Relaxed structures from a DFT study of an adlayer of CH3O on Si-terminated PtSi(011) (axes b < a < c)

They can include metastable forms and reference structures, such as a clean host or a free molecule. Learned potentials proposed many of the starting structures, and made any amorphous part.

A slab (CH3OPt48Si48), relaxed in rev-vdW-DF2 with the first 48 atoms held:
101
Lattice="13.2958 0 0 -5.9615 11.8844 0 0 0 25" pbc="T T F"
Si 6.135 1.099 6
Si 12.101 1.52 6
Si 1.321 4.07 6
Si 7.286 4.491 6
Si -3.494 7.041 6
Si 2.472 7.462 6
Si 4.988 10.012 6
Si -2.342 10.433 6
Pt 3.877 0.831 6.859
Pt 8.06 2.352 6.859
Pt -0.938 3.802 6.859
Pt 3.245 5.323 6.859
Pt 7.544 6.773 6.859
Pt -1.569 8.294 6.859
Pt 2.729 9.744 6.859
Pt 6.912 11.265 6.859
Pt 10.164 0.376 7.21
Pt 1.167 1.826 7.21
Pt 5.35 3.347 7.21
Pt 9.648 4.797 7.21
Pt 0.535 6.318 7.21
Pt 4.834 7.768 7.21
Pt -4.279 9.289 7.21
Pt 0.019 10.739 7.21
Si 7.906 0.108 8.069
Si 10.422 2.658 8.069
Si 3.091 3.079 8.069
Si 5.607 5.629 8.069
Si -1.723 6.051 8.069
Si 0.793 8.601 8.069
Si 6.758 9.022 8.069
Si -4.021 11.572 8.069
Si 4.608 0.151 9.099
Si 7.124 2.701 9.099
Si -0.206 3.122 9.099
Si 2.31 5.672 9.099
Si 8.275 6.093 9.099
Si -2.505 8.643 9.099
Si 3.461 9.065 9.099
Si 5.977 11.615 9.099
Pt 0.567 0.984 9.958
Pt 4.866 2.433 9.958
Pt 9.049 3.955 9.958
Pt 0.051 5.405 9.958
Pt 4.234 6.926 9.958
Pt 8.533 8.376 9.958
Pt -0.58 9.897 9.958
Pt 3.719 11.347 9.958
Pt 6.955 0.471 10.268
Pt 11.175 1.969 10.265
Pt 2.139 3.444 10.265
Pt 6.359 4.934 10.258
Pt -2.673 6.413 10.263
Pt 1.549 7.912 10.265
Pt 5.798 9.389 10.273
Pt -3.265 10.882 10.263
Si 2.847 1.302 11.12
Si 8.946 1.636 11.12
Si -1.969 4.271 11.12
Si 4.128 4.612 11.122
Si 6.506 7.239 11.09
Si -0.682 7.581 11.125
Si 1.701 10.211 11.123
Si 7.791 10.568 11.106
Si -0.425 1.239 12.283
Si 5.539 1.633 12.288
Si 8.056 4.184 12.282
Si 0.721 4.622 12.291
Si 3.245 7.162 12.294
Si 9.22 7.572 12.283
Si -1.578 10.136 12.287
Si 4.404 10.545 12.29
Pt 10.546 0.972 13.044
Pt 5.73 3.941 13.034
Pt 0.915 6.93 13.047
Pt -3.921 9.883 13.031
Pt 0.409 11.333 13.046
Pt 1.552 2.439 13.052
Pt 10.028 5.396 13.056
Pt 5.23 8.355 13.105
Pt 3.575 0.417 13.196
Pt 7.843 1.893 13.202
Pt -1.236 3.401 13.199
Pt 3.026 4.867 13.207
Pt 7.242 6.371 13.163
Pt -1.787 7.844 13.212
Pt 2.454 9.338 13.201
Pt 6.702 10.839 13.206
Si 4.965 6.097 14.138
Si 7.482 8.678 14.105
Si 1.295 0.185 14.15
Si 3.821 2.711 14.165
Si 9.781 3.132 14.161
Si -0.995 5.689 14.174
Si 0.164 9.087 14.159
Si 2.683 11.627 14.169
O 7.697 8.438 15.713
H -3.562 8.565 16.174
C 8.761 8.935 16.532
H -4.522 10.038 16.525
H 8.579 8.579 17.553

A slab (CH3OPt48Si48), relaxed in rev-vdW-DF2 with the first 48 atoms held:
101
Lattice="13.2958 0 0 -5.9615 11.8844 0 0 0 25" pbc="T T F"
Si 6.135 1.099 6
Si 12.101 1.52 6
Si 1.321 4.07 6
Si 7.286 4.491 6
Si -3.494 7.041 6
Si 2.472 7.462 6
Si 4.988 10.012 6
Si -2.342 10.433 6
Pt 3.877 0.831 6.859
Pt 8.06 2.352 6.859
Pt -0.938 3.802 6.859
Pt 3.245 5.323 6.859
Pt 7.544 6.773 6.859
Pt -1.569 8.294 6.859
Pt 2.729 9.744 6.859
Pt 6.912 11.265 6.859
Pt 10.164 0.376 7.21
Pt 1.167 1.826 7.21
Pt 5.35 3.347 7.21
Pt 9.648 4.797 7.21
Pt 0.535 6.318 7.21
Pt 4.834 7.768 7.21
Pt -4.279 9.289 7.21
Pt 0.019 10.739 7.21
Si 7.906 0.108 8.069
Si 10.422 2.658 8.069
Si 3.091 3.079 8.069
Si 5.607 5.629 8.069
Si -1.723 6.051 8.069
Si 0.793 8.601 8.069
Si 6.758 9.022 8.069
Si -4.021 11.572 8.069
Si 4.608 0.151 9.099
Si 7.124 2.701 9.099
Si -0.206 3.122 9.099
Si 2.31 5.672 9.099
Si 8.275 6.093 9.099
Si -2.505 8.643 9.099
Si 3.461 9.065 9.099
Si 5.977 11.615 9.099
Pt 0.567 0.984 9.958
Pt 4.866 2.433 9.958
Pt 9.049 3.955 9.958
Pt 0.051 5.405 9.958
Pt 4.234 6.926 9.958
Pt 8.533 8.376 9.958
Pt -0.58 9.897 9.958
Pt 3.719 11.347 9.958
Pt 6.956 0.471 10.263
Pt 11.177 1.969 10.265
Pt 2.13 3.447 10.274
Pt 6.364 4.94 10.263
Pt -2.674 6.413 10.268
Pt 1.547 7.911 10.265
Pt 5.806 9.386 10.265
Pt -3.27 10.876 10.259
Si 2.839 1.296 11.09
Si 8.946 1.639 11.125
Si -1.966 4.269 11.123
Si 4.124 4.626 11.106
Si 6.514 7.245 11.12
Si -0.682 7.578 11.12
Si 1.698 10.213 11.12
Si 7.795 10.555 11.122
Si -0.421 1.22 12.294
Si 5.553 1.63 12.283
Si 8.051 4.194 12.288
Si 0.737 4.603 12.29
Si 3.242 7.181 12.283
Si 9.206 7.575 12.288
Si -1.572 10.126 12.282
Si 4.388 10.565 12.291
Pt 10.544 0.988 13.047
Pt 5.708 3.941 13.032
Pt 10.038 5.391 13.046
Pt 0.918 6.915 13.044
Pt -3.898 9.883 13.034
Pt 1.563 2.413 13.106
Pt 5.219 8.382 13.052
Pt 0.399 11.339 13.056
Pt 3.575 0.429 13.163
Pt 7.842 1.902 13.213
Pt -1.213 3.396 13.201
Pt 3.035 4.897 13.206
Pt 7.243 6.359 13.196
Pt -1.785 7.835 13.202
Pt 2.431 9.343 13.199
Pt 6.693 10.81 13.207
Si 1.298 0.155 14.138
Si 3.815 2.736 14.105
Si 4.962 6.128 14.15
Si 9.794 3.145 14.159
Si -0.984 5.685 14.169
Si 7.488 8.653 14.165
Si 0.153 9.074 14.161
Si 2.672 11.632 14.174
O 4.029 2.494 15.713
H 6.066 2.636 16.171
C 5.09 2.993 16.535
H 5.092 4.096 16.541
H 4.914 2.623 17.553

A slab (CH3OPt48Si48), relaxed in rev-vdW-DF2 with the first 48 atoms held:
101
Lattice="13.2958 0 0 -5.9615 11.8844 0 0 0 25" pbc="T T F"
Si 6.135 1.099 6
Si 12.101 1.52 6
Si 1.321 4.07 6
Si 7.286 4.491 6
Si -3.494 7.041 6
Si 2.472 7.462 6
Si 4.988 10.012 6
Si -2.342 10.433 6
Pt 3.877 0.831 6.859
Pt 8.06 2.352 6.859
Pt -0.938 3.802 6.859
Pt 3.245 5.323 6.859
Pt 7.544 6.773 6.859
Pt -1.569 8.294 6.859
Pt 2.729 9.744 6.859
Pt 6.912 11.265 6.859
Pt 10.164 0.376 7.21
Pt 1.167 1.826 7.21
Pt 5.35 3.347 7.21
Pt 9.648 4.797 7.21
Pt 0.535 6.318 7.21
Pt 4.834 7.768 7.21
Pt -4.279 9.289 7.21
Pt 0.019 10.739 7.21
Si 7.906 0.108 8.069
Si 10.422 2.658 8.069
Si 3.091 3.079 8.069
Si 5.607 5.629 8.069
Si -1.723 6.051 8.069
Si 0.793 8.601 8.069
Si 6.758 9.022 8.069
Si -4.021 11.572 8.069
Si 4.608 0.151 9.099
Si 7.124 2.701 9.099
Si -0.206 3.122 9.099
Si 2.31 5.672 9.099
Si 8.275 6.093 9.099
Si -2.505 8.643 9.099
Si 3.461 9.065 9.099
Si 5.977 11.615 9.099
Pt 0.567 0.984 9.958
Pt 4.866 2.433 9.958
Pt 9.049 3.955 9.958
Pt 0.051 5.405 9.958
Pt 4.234 6.926 9.958
Pt 8.533 8.376 9.958
Pt -0.58 9.897 9.958
Pt 3.719 11.347 9.958
Pt 6.952 0.473 10.265
Pt 11.172 1.972 10.263
Pt 2.135 3.447 10.263
Pt 6.36 4.941 10.265
Pt -2.678 6.417 10.265
Pt 1.544 7.913 10.268
Pt 5.8 9.382 10.259
Pt -3.262 10.877 10.273
Si 2.859 1.304 11.106
Si 8.941 1.641 11.12
Si -1.973 4.274 11.125
Si 4.129 4.614 11.12
Si 6.513 7.243 11.122
Si -0.69 7.584 11.123
Si 1.692 10.216 11.12
Si 7.793 10.547 11.09
Si -0.459 1.238 12.283
Si 5.539 1.661 12.283
Si 8.049 4.202 12.291
Si 0.713 4.619 12.288
Si 3.217 7.169 12.288
Si 9.188 7.597 12.294
Si -1.604 10.15 12.29
Si 4.369 10.562 12.282
Pt 1.537 2.412 13.032
Pt 10.026 5.411 13.047
Pt 0.892 6.933 13.046
Pt 5.195 8.374 13.034
Pt 0.381 11.348 13.044
Pt 10.53 0.984 13.056
Pt 5.726 3.966 13.052
Pt -3.932 9.906 13.104
Pt 3.59 0.452 13.205
Pt 7.835 1.905 13.199
Pt -1.242 3.406 13.212
Pt 3.011 4.868 13.196
Pt 7.235 6.372 13.207
Pt -1.808 7.866 13.201
Pt 2.416 9.345 13.202
Pt 6.689 10.815 13.164
Si 1.31 0.179 14.105
Si 3.827 2.726 14.149
Si 7.465 8.657 14.138
Si 9.773 3.147 14.174
Si -1.006 5.707 14.159
Si 4.951 6.116 14.165
Si 0.135 9.097 14.169
Si 2.655 11.632 14.161
O 1.001 0.26 15.715
H 0.244 2.148 16.199
C 1.002 1.427 16.543
H 1.991 1.914 16.53
H 0.769 1.1 17.564

A slab (CH3OPt48Si48), relaxed in rev-vdW-DF2 with the first 48 atoms held:
101
Lattice="13.2958 0 0 -5.9615 11.8844 0 0 0 25" pbc="T T F"
Si 6.135 1.099 6
Si 12.101 1.52 6
Si 1.321 4.07 6
Si 7.286 4.491 6
Si -3.494 7.041 6
Si 2.472 7.462 6
Si 4.988 10.012 6
Si -2.342 10.433 6
Pt 3.877 0.831 6.859
Pt 8.06 2.352 6.859
Pt -0.938 3.802 6.859
Pt 3.245 5.323 6.859
Pt 7.544 6.773 6.859
Pt -1.569 8.294 6.859
Pt 2.729 9.744 6.859
Pt 6.912 11.265 6.859
Pt 10.164 0.376 7.21
Pt 1.167 1.826 7.21
Pt 5.35 3.347 7.21
Pt 9.648 4.797 7.21
Pt 0.535 6.318 7.21
Pt 4.834 7.768 7.21
Pt -4.279 9.289 7.21
Pt 0.019 10.739 7.21
Si 7.906 0.108 8.069
Si 10.422 2.658 8.069
Si 3.091 3.079 8.069
Si 5.607 5.629 8.069
Si -1.723 6.051 8.069
Si 0.793 8.601 8.069
Si 6.758 9.022 8.069
Si -4.021 11.572 8.069
Si 4.608 0.151 9.099
Si 7.124 2.701 9.099
Si -0.206 3.122 9.099
Si 2.31 5.672 9.099
Si 8.275 6.093 9.099
Si -2.505 8.643 9.099
Si 3.461 9.065 9.099
Si 5.977 11.615 9.099
Pt 0.567 0.984 9.958
Pt 4.866 2.433 9.958
Pt 9.049 3.955 9.958
Pt 0.051 5.405 9.958
Pt 4.234 6.926 9.958
Pt 8.533 8.376 9.958
Pt -0.58 9.897 9.958
Pt 3.719 11.347 9.958
Pt 6.95 0.475 10.263
Pt 11.175 1.97 10.265
Pt 2.137 3.446 10.265
Pt 6.358 4.942 10.268
Pt -2.682 6.411 10.258
Pt 1.552 7.906 10.273
Pt 5.804 9.386 10.265
Pt -3.271 10.885 10.263
Si 2.842 1.303 11.125
Si 8.943 1.643 11.12
Si -1.969 4.272 11.122
Si 4.124 4.613 11.123
Si 6.506 7.245 11.12
Si -0.688 7.575 11.09
Si 1.712 10.217 11.107
Si 7.794 10.554 11.12
Si -0.432 1.231 12.291
Si 5.527 1.648 12.288
Si 8.031 4.198 12.288
Si 0.706 4.626 12.294
Si 3.21 7.179 12.29
Si 9.183 7.591 12.282
Si -1.606 10.151 12.283
Si 4.392 10.574 12.283
Pt 1.544 2.439 13.047
Pt 5.706 3.962 13.045
Pt 10.008 5.403 13.034
Pt 5.196 8.377 13.044
Pt 0.389 11.325 13.032
Pt 10.54 0.995 13.052
Pt 0.882 6.935 13.104
Pt -3.913 9.897 13.056
Pt 3.572 0.434 13.212
Pt 7.825 1.897 13.196
Pt -1.247 3.401 13.207
Pt 3.006 4.895 13.201
Pt 7.23 6.374 13.202
Pt -1.793 7.844 13.163
Pt 2.443 9.365 13.206
Pt 6.688 10.818 13.199
Si -1.017 5.686 14.138
Si 0.162 9.092 14.105
Si 2.68 11.639 14.15
Si 1.291 0.176 14.175
Si 3.808 2.736 14.159
Si 9.765 3.145 14.165
Si 4.949 6.125 14.169
Si 7.469 8.661 14.161
O -0.151 9.171 15.714
H -0.912 11.059 16.196
C -0.156 10.337 16.544
H 0.834 10.824 16.539
H -0.396 10.009 17.563

A slab (CH3OPt48Si48), relaxed in rev-vdW-DF2 with the first 48 atoms held:
101
Lattice="13.2958 0 0 -5.9615 11.8844 0 0 0 25" pbc="T T F"
Si 6.135 1.099 6
Si 12.101 1.52 6
Si 1.321 4.07 6
Si 7.286 4.491 6
Si -3.494 7.041 6
Si 2.472 7.462 6
Si 4.988 10.012 6
Si -2.342 10.433 6
Pt 3.877 0.831 6.859
Pt 8.06 2.352 6.859
Pt -0.938 3.802 6.859
Pt 3.245 5.323 6.859
Pt 7.544 6.773 6.859
Pt -1.569 8.294 6.859
Pt 2.729 9.744 6.859
Pt 6.912 11.265 6.859
Pt 10.164 0.376 7.21
Pt 1.167 1.826 7.21
Pt 5.35 3.347 7.21
Pt 9.648 4.797 7.21
Pt 0.535 6.318 7.21
Pt 4.834 7.768 7.21
Pt -4.279 9.289 7.21
Pt 0.019 10.739 7.21
Si 7.906 0.108 8.069
Si 10.422 2.658 8.069
Si 3.091 3.079 8.069
Si 5.607 5.629 8.069
Si -1.723 6.051 8.069
Si 0.793 8.601 8.069
Si 6.758 9.022 8.069
Si -4.021 11.572 8.069
Si 4.608 0.151 9.099
Si 7.124 2.701 9.099
Si -0.206 3.122 9.099
Si 2.31 5.672 9.099
Si 8.275 6.093 9.099
Si -2.505 8.643 9.099
Si 3.461 9.065 9.099
Si 5.977 11.615 9.099
Pt 0.567 0.984 9.958
Pt 4.866 2.433 9.958
Pt 9.049 3.955 9.958
Pt 0.051 5.405 9.958
Pt 4.234 6.926 9.958
Pt 8.533 8.376 9.958
Pt -0.58 9.897 9.958
Pt 3.719 11.347 9.958
Pt 6.955 0.471 10.263
Pt 11.177 1.969 10.265
Pt 2.13 3.447 10.274
Pt 6.364 4.94 10.263
Pt -2.674 6.413 10.268
Pt 1.547 7.911 10.265
Pt 5.806 9.386 10.265
Pt -3.27 10.876 10.259
Si 2.839 1.296 11.09
Si 8.946 1.639 11.125
Si -1.966 4.269 11.123
Si 4.124 4.626 11.106
Si 6.514 7.245 11.12
Si -0.682 7.578 11.12
Si 1.698 10.213 11.12
Si 7.795 10.554 11.122
Si -0.422 1.22 12.294
Si 5.553 1.63 12.283
Si 8.05 4.194 12.288
Si 0.737 4.602 12.29
Si 3.242 7.181 12.283
Si 9.206 7.575 12.288
Si -1.573 10.126 12.282
Si 4.388 10.564 12.291
Pt 10.544 0.988 13.047
Pt 5.708 3.94 13.031
Pt 10.038 5.391 13.046
Pt 0.918 6.914 13.044
Pt -3.899 9.883 13.034
Pt 1.563 2.413 13.105
Pt 5.219 8.381 13.052
Pt 0.399 11.339 13.056
Pt 3.574 0.428 13.163
Pt 7.842 1.902 13.212
Pt -1.213 3.396 13.201
Pt 3.035 4.896 13.206
Pt 7.242 6.359 13.196
Pt -1.785 7.835 13.202
Pt 2.431 9.343 13.199
Pt 6.693 10.809 13.207
Si 1.298 0.154 14.138
Si 3.814 2.736 14.105
Si 4.962 6.128 14.149
Si 9.793 3.145 14.159
Si -0.984 5.685 14.169
Si 7.488 8.653 14.165
Si 0.152 9.074 14.161
Si 2.672 11.632 14.175
O 4.027 2.494 15.714
H 6.063 2.622 16.178
C 5.088 2.991 16.535
H 5.1 4.094 16.531
H 4.905 2.631 17.555

A slab (C4H12O4Pt48Si48), relaxed in rev-vdW-DF2 with the first 48 atoms held:
116
Lattice="13.2958 0 0 -5.9615 11.8844 0 0 0 25" pbc="T T F"
Si 6.135 1.099 6
Si 12.101 1.52 6
Si 1.321 4.07 6
Si 7.286 4.491 6
Si -3.494 7.041 6
Si 2.472 7.462 6
Si 4.988 10.012 6
Si -2.342 10.433 6
Pt 3.877 0.831 6.859
Pt 8.06 2.352 6.859
Pt -0.938 3.802 6.859
Pt 3.245 5.323 6.859
Pt 7.544 6.773 6.859
Pt -1.569 8.294 6.859
Pt 2.729 9.744 6.859
Pt 6.912 11.265 6.859
Pt 10.164 0.376 7.21
Pt 1.167 1.826 7.21
Pt 5.35 3.347 7.21
Pt 9.648 4.797 7.21
Pt 0.535 6.318 7.21
Pt 4.834 7.768 7.21
Pt -4.279 9.289 7.21
Pt 0.019 10.739 7.21
Si 7.906 0.108 8.069
Si 10.422 2.658 8.069
Si 3.091 3.079 8.069
Si 5.607 5.629 8.069
Si -1.723 6.051 8.069
Si 0.793 8.601 8.069
Si 6.758 9.022 8.069
Si -4.021 11.572 8.069
Si 4.608 0.151 9.099
Si 7.124 2.701 9.099
Si -0.206 3.122 9.099
Si 2.31 5.672 9.099
Si 8.275 6.093 9.099
Si -2.505 8.643 9.099
Si 3.461 9.065 9.099
Si 5.977 11.615 9.099
Pt 0.567 0.984 9.958
Pt 4.866 2.433 9.958
Pt 9.049 3.955 9.958
Pt 0.051 5.405 9.958
Pt 4.234 6.926 9.958
Pt 8.533 8.376 9.958
Pt -0.58 9.897 9.958
Pt 3.719 11.347 9.958
Pt 6.938 0.471 10.265
Pt 11.18 1.956 10.264
Pt 2.136 3.442 10.266
Pt 6.359 4.938 10.266
Pt -2.691 6.413 10.264
Pt 1.551 7.898 10.265
Pt 5.804 9.384 10.266
Pt -3.269 10.881 10.266
Si 2.84 1.298 11.129
Si 8.934 1.651 11.067
Si -1.957 4.269 11.068
Si 4.128 4.606 11.129
Si 6.507 7.24 11.129
Si -0.694 7.593 11.068
Si 1.71 10.212 11.067
Si 7.795 10.548 11.129
Si -0.438 1.208 12.284
Si 5.517 1.636 12.284
Si 8.034 4.198 12.293
Si 0.723 4.606 12.293
Si 3.229 7.15 12.284
Si 9.184 7.578 12.285
Si -1.595 10.14 12.293
Si 4.39 10.549 12.293
Pt 10.5 0.971 13.059
Pt 7.827 1.899 13.14
Pt 1.541 2.421 13.052
Pt -1.238 3.39 13.14
Pt 5.714 3.948 13.052
Pt 10.03 5.365 13.059
Pt 0.871 6.913 13.059
Pt -1.802 7.841 13.14
Pt 5.208 8.363 13.052
Pt 2.428 9.332 13.14
Pt -3.915 9.89 13.052
Pt 0.401 11.307 13.059
Pt 3.58 0.424 13.217
Pt 3.015 4.876 13.217
Pt 7.247 6.366 13.217
Pt 6.682 10.818 13.216
Si 9.794 3.127 14.1
Si -1.023 5.699 14.1
Si 0.165 9.069 14.1
Si 2.644 11.641 14.1
Si 1.294 0.167 14.184
Si 3.809 2.717 14.184
Si 4.961 6.109 14.184
Si 7.477 8.659 14.184
O 9.5 3.173 15.716
O -0.852 5.458 15.716
O -0.128 9.114 15.716
O 2.816 11.399 15.716
H 8.187 4.746 16.138
H -1.444 10.683 16.145
H 4.813 10.94 16.142
H 1.137 4.978 16.152
H 10.286 0.754 16.469
C 9.132 4.315 16.503
H 9.922 5.079 16.467
C 0.332 5.643 16.505
H 0.672 6.688 16.455
C -0.494 10.256 16.504
H 0.292 11.024 16.462
C 4 11.588 16.505
H 9 3.965 17.535
H 0.073 5.386 17.541
H -0.618 9.908 17.538
H 3.745 11.314 17.537

A slab (C4H12O4Pt48Si48), relaxed in rev-vdW-DF2 with the first 48 atoms held:
116
Lattice="13.2958 0 0 -5.9615 11.8844 0 0 0 25" pbc="T T F"
Si 6.135 1.099 6
Si 12.101 1.52 6
Si 1.321 4.07 6
Si 7.286 4.491 6
Si -3.494 7.041 6
Si 2.472 7.462 6
Si 4.988 10.012 6
Si -2.342 10.433 6
Pt 3.877 0.831 6.859
Pt 8.06 2.352 6.859
Pt -0.938 3.802 6.859
Pt 3.245 5.323 6.859
Pt 7.544 6.773 6.859
Pt -1.569 8.294 6.859
Pt 2.729 9.744 6.859
Pt 6.912 11.265 6.859
Pt 10.164 0.376 7.21
Pt 1.167 1.826 7.21
Pt 5.35 3.347 7.21
Pt 9.648 4.797 7.21
Pt 0.535 6.318 7.21
Pt 4.834 7.768 7.21
Pt -4.279 9.289 7.21
Pt 0.019 10.739 7.21
Si 7.906 0.108 8.069
Si 10.422 2.658 8.069
Si 3.091 3.079 8.069
Si 5.607 5.629 8.069
Si -1.723 6.051 8.069
Si 0.793 8.601 8.069
Si 6.758 9.022 8.069
Si -4.021 11.572 8.069
Si 4.608 0.151 9.099
Si 7.124 2.701 9.099
Si -0.206 3.122 9.099
Si 2.31 5.672 9.099
Si 8.275 6.093 9.099
Si -2.505 8.643 9.099
Si 3.461 9.065 9.099
Si 5.977 11.615 9.099
Pt 0.567 0.984 9.958
Pt 4.866 2.433 9.958
Pt 9.049 3.955 9.958
Pt 0.051 5.405 9.958
Pt 4.234 6.926 9.958
Pt 8.533 8.376 9.958
Pt -0.58 9.897 9.958
Pt 3.719 11.347 9.958
Pt 6.94 0.468 10.267
Pt 11.182 1.958 10.271
Pt 2.136 3.442 10.264
Pt 6.352 4.934 10.259
Pt -2.684 6.409 10.253
Pt 1.551 7.903 10.267
Pt 5.797 9.39 10.276
Pt -3.266 10.881 10.264
Si 2.841 1.302 11.131
Si 8.936 1.648 11.062
Si -1.953 4.27 11.105
Si 4.123 4.607 11.129
Si 6.496 7.239 11.095
Si -0.684 7.571 11.095
Si 1.714 10.209 11.074
Si 7.788 10.569 11.116
Si -0.439 1.237 12.286
Si 5.519 1.623 12.284
Si 8.028 4.185 12.273
Si 0.712 4.634 12.294
Si 3.241 7.154 12.297
Si 9.195 7.573 12.273
Si -1.595 10.135 12.296
Si 4.406 10.543 12.297
Pt 1.538 2.441 13.045
Pt 5.717 3.933 13.041
Pt 10.005 5.373 13.028
Pt -3.93 9.882 13.037
Pt 10.511 0.972 13.068
Pt 7.836 1.894 13.141
Pt 0.894 6.935 13.102
Pt 5.224 8.357 13.122
Pt 0.409 11.299 13.056
Pt 3.571 0.416 13.217
Pt -1.236 3.407 13.203
Pt 3.011 4.875 13.213
Pt 7.231 6.367 13.172
Pt -1.802 7.823 13.164
Pt 2.45 9.34 13.152
Pt 6.693 10.848 13.223
Si 9.789 3.13 14.099
Si -1.001 5.678 14.145
Si 7.472 8.68 14.112
Si 0.173 9.075 14.115
Si 2.656 11.642 14.103
Si 1.288 0.194 14.172
Si 3.807 2.716 14.177
Si 4.954 6.091 14.159
O 9.482 3.213 15.715
O 7.714 8.434 15.723
O -0.169 9.142 15.72
O 2.825 11.414 15.722
H 8.508 5.028 16.096
H -3.518 8.396 16.079
H -1.359 10.824 16.093
H 4.785 10.844 16.178
H 10.378 0.705 16.405
C 9.321 4.399 16.497
H 10.254 4.988 16.508
C 8.853 8.838 16.487
H -4.34 9.936 16.486
C -0.472 10.308 16.498
H 0.38 11.004 16.503
C 4.019 11.568 16.502
H 9.075 4.085 17.52
H 8.696 8.487 17.516
H -0.678 9.968 17.521
H 3.749 11.373 17.548

A slab (C4H12O4Pt48Si48), relaxed in rev-vdW-DF2 with the first 48 atoms held:
116
Lattice="13.2958 0 0 -5.9615 11.8844 0 0 0 25" pbc="T T F"
Si 6.135 1.099 6
Si 12.101 1.52 6
Si 1.321 4.07 6
Si 7.286 4.491 6
Si -3.494 7.041 6
Si 2.472 7.462 6
Si 4.988 10.012 6
Si -2.342 10.433 6
Pt 3.877 0.831 6.859
Pt 8.06 2.352 6.859
Pt -0.938 3.802 6.859
Pt 3.245 5.323 6.859
Pt 7.544 6.773 6.859
Pt -1.569 8.294 6.859
Pt 2.729 9.744 6.859
Pt 6.912 11.265 6.859
Pt 10.164 0.376 7.21
Pt 1.167 1.826 7.21
Pt 5.35 3.347 7.21
Pt 9.648 4.797 7.21
Pt 0.535 6.318 7.21
Pt 4.834 7.768 7.21
Pt -4.279 9.289 7.21
Pt 0.019 10.739 7.21
Si 7.906 0.108 8.069
Si 10.422 2.658 8.069
Si 3.091 3.079 8.069
Si 5.607 5.629 8.069
Si -1.723 6.051 8.069
Si 0.793 8.601 8.069
Si 6.758 9.022 8.069
Si -4.021 11.572 8.069
Si 4.608 0.151 9.099
Si 7.124 2.701 9.099
Si -0.206 3.122 9.099
Si 2.31 5.672 9.099
Si 8.275 6.093 9.099
Si -2.505 8.643 9.099
Si 3.461 9.065 9.099
Si 5.977 11.615 9.099
Pt 0.567 0.984 9.958
Pt 4.866 2.433 9.958
Pt 9.049 3.955 9.958
Pt 0.051 5.405 9.958
Pt 4.234 6.926 9.958
Pt 8.533 8.376 9.958
Pt -0.58 9.897 9.958
Pt 3.719 11.347 9.958
Pt 6.94 0.469 10.267
Pt 11.175 1.958 10.266
Pt 2.139 3.441 10.263
Pt 6.361 4.939 10.263
Pt -2.69 6.42 10.272
Pt 1.543 7.901 10.256
Pt 5.8 9.38 10.257
Pt -3.261 10.876 10.278
Si 2.859 1.298 11.114
Si 8.93 1.65 11.07
Si -1.959 4.272 11.068
Si 4.132 4.607 11.128
Si 6.513 7.24 11.13
Si -0.699 7.599 11.109
Si 1.686 10.209 11.089
Si 7.798 10.538 11.098
Si -0.458 1.213 12.277
Si 5.532 1.647 12.284
Si 8.046 4.205 12.295
Si 0.725 4.596 12.279
Si 3.23 7.147 12.278
Si 9.194 7.591 12.298
Si -1.589 10.149 12.296
Si 4.373 10.546 12.289
Pt 1.537 2.398 13.034
Pt 0.881 6.902 13.017
Pt 5.198 8.365 13.041
Pt 10.5 0.968 13.065
Pt -1.24 3.395 13.149
Pt 5.727 3.959 13.058
Pt 10.036 5.381 13.075
Pt -3.925 9.899 13.112
Pt 0.399 11.331 13.103
Pt 3.602 0.441 13.216
Pt 7.836 1.907 13.151
Pt 3.012 4.859 13.211
Pt 7.248 6.37 13.221
Pt -1.801 7.869 13.211
Pt 2.406 9.325 13.156
Pt 6.686 10.809 13.173
Si 1.317 0.174 14.113
Si 9.799 3.131 14.102
Si -1.014 5.705 14.097
Si 0.13 9.086 14.133
Si 2.644 11.643 14.115
Si 3.826 2.716 14.17
Si 4.959 6.105 14.182
Si 7.469 8.655 14.158
O 0.977 0.275 15.72
O 9.521 3.176 15.722
O -0.793 5.453 15.711
O 2.853 11.387 15.723
H -0.166 2.002 16.035
H 1.261 5.485 16.113
H 4.87 10.963 16.093
H 8.15 4.681 16.199
H 9.879 5.122 16.407
H 10.313 0.759 16.466
C 0.697 1.465 16.463
H 1.57 2.14 16.463
C 9.14 4.313 16.51
C 0.315 5.894 16.502
H 0.38 6.995 16.505
C 4.049 11.585 16.487
H 0.471 1.159 17.493
H 0.148 5.536 17.527
H 3.825 11.284 17.519
H 9.097 3.981 17.555
